Relaxed structures from a DFT study of Mg on Si's site next to S on O's site in SiO2 (P3221)

They can include metastable forms, forms that only their symmetry keeps from distorting, and reference structures, such as a clean host or a free molecule. Many lattices were held, and may come from another functional. Learned potentials proposed many of the starting structures, and made any amorphous part.

A supercell with the defect (1 Mg, 95 O, 1 S and 47 Si atoms), relaxed in r2SCAN:
144
Lattice="-12.2981 4.2602 0 -2.4596 -12.7805 0 7.3788 4.2602 10.8321" pbc="T T T"
Si -6.043 -10.503 0.031
Si -8.459 -6.273 0.035
O -6.952 -6.004 0.57
O -11.592 -5.878 0.626
O -12.012 2.537 0.614
O -4.574 -10.314 0.651
O -2.225 -5.832 0.726
O -4.659 -1.74 0.693
O -7.08 2.578 0.674
O -9.683 -1.835 0.764
Mg -13.28 -5.174 0.895
O -12.188 -2.725 1.012
O -7.149 -2.507 1.106
O -9.548 1.759 1.105
O -4.582 -6.847 1.153
O -2.175 -2.435 1.174
O -4.62 1.825 1.19
O -9.279 -6.822 1.315
O -2.115 -10.7 1.648
Si -10.812 -6.547 1.814
Si -6.038 -6.545 1.787
Si -1.231 -6.505 1.795
Si -8.566 -2.297 1.837
Si -3.633 -2.241 1.832
Si -10.996 2.024 1.765
Si -6.081 2.055 1.833
Si -3.649 -10.703 1.946
O -1.823 -7.961 2.295
O -11.436 -7.931 2.412
O -6.613 -7.896 2.445
O -4.105 -3.66 2.443
O -11.546 0.628 2.381
O -6.62 0.656 2.435
O -9.008 -3.688 2.515
O -1.759 0.662 2.504
O 1.408 -1.145 2.945
O -0.996 -5.501 3.007
O -5.946 -5.433 2.959
O -8.462 -1.147 2.963
O -3.602 -1.148 3.017
O -6.027 3.147 3.024
O -3.894 -9.528 3.092
O -10.798 -5.534 3.113
Si -7.541 -8.476 3.636
Si -2.744 -8.52 3.59
Si -5.065 -4.251 3.604
Si -0.14 -4.246 3.574
Si -7.541 0.014 3.598
Si -2.678 0.016 3.648
Si -9.94 4.271 3.565
Si -9.958 -4.293 3.677
O -3.457 -7.234 4.241
O -10.971 -3.13 4.192
O -6.027 -3.09 4.178
O -1.154 -3.136 4.154
O -8.439 -7.309 4.294
O -8.498 1.132 4.254
O -3.631 1.138 4.303
O 1.418 1.115 4.267
O -1.706 -9.157 4.65
O 0.799 -4.834 4.744
O -4.176 -4.807 4.839
O -6.596 -0.595 4.761
O -1.732 -0.628 4.796
O -9.023 3.643 4.753
O -4.147 3.681 4.804
O -9.02 -4.795 4.9
Si 1.282 -6.254 5.346
Si -1.194 -2.04 5.348
Si -6.093 -1.999 5.372
Si -8.538 2.261 5.41
Si -3.626 2.291 5.433
Si 1.31 2.28 5.367
Si -8.531 -6.22 5.485
Si -3.611 -6.185 5.46
O 0.294 -1.865 5.933
O -9.536 -1.783 5.932
O -4.639 -1.776 6.035
O -2.151 2.489 6.048
O 2.754 2.566 6.034
O -2.172 -5.919 6.13
O -7.074 2.458 6.064
O -7.081 -6.013 6.159
O 0.293 -6.726 6.533
O -2.17 -2.578 6.519
O -7.114 -2.527 6.512
O -4.616 -6.764 6.593
O 2.762 -2.475 6.595
O -4.593 1.811 6.636
O 0.318 1.83 6.564
O -7.101 6.039 6.619
Si -8.589 -2.302 7.127
Si -1.14 -6.496 7.234
Si -3.603 -2.252 7.178
Si 1.26 -2.28 7.153
Si -6.07 1.992 7.233
Si -1.141 2.026 7.22
Si 3.714 2.013 7.212
Si -6.059 -6.538 7.288
O -1.66 -7.906 7.819
O 3.098 -7.905 7.776
O 3.186 0.608 7.807
O 0.783 -3.652 7.85
O -4.146 -3.594 7.888
O -6.54 0.573 7.857
O -1.587 0.64 7.908
O -4.122 4.857 7.939
O 3.729 -5.363 8.231
O -3.47 -1.115 8.302
O 1.221 -1.094 8.25
O -1.036 -5.439 8.448
O -6.049 3.098 8.412
O 3.74 3.103 8.41
O -1.121 3.176 8.362
O -5.96 -5.428 8.468
Si -7.425 -0.228 8.927
Si 2.278 -0.095 8.942
Si 2.233 -8.517 9.003
Si -5.076 -4.196 9.049
Si -2.544 -0.025 9.031
Si -0.136 4.283 8.999
Si -0.116 -4.261 9.052
Si -5.104 4.234 9.066
O -3.523 1.115 9.63
O 1.34 -7.37 9.695
O -1.062 -3.125 9.687
S -6.745 -2.977 9.675
O -6.041 5.378 9.7
O -1.009 5.474 9.655
O -6.409 -1.276 9.759
O 1.467 1.025 9.76
O 3.246 -0.98 9.892
O 4.274 -3.478 10.024
O 0.794 3.583 10.119
O 5.682 3.63 10.114
O -4.14 -4.792 10.223
O 0.86 -4.845 10.2
O -1.64 -0.642 10.217
O -4.217 3.579 10.252
Si 3.824 -2.139 10.829
Si -3.685 2.172 10.826
Si 1.299 2.225 10.825
Si 6.201 2.282 10.822
Si -1.139 6.587 10.828
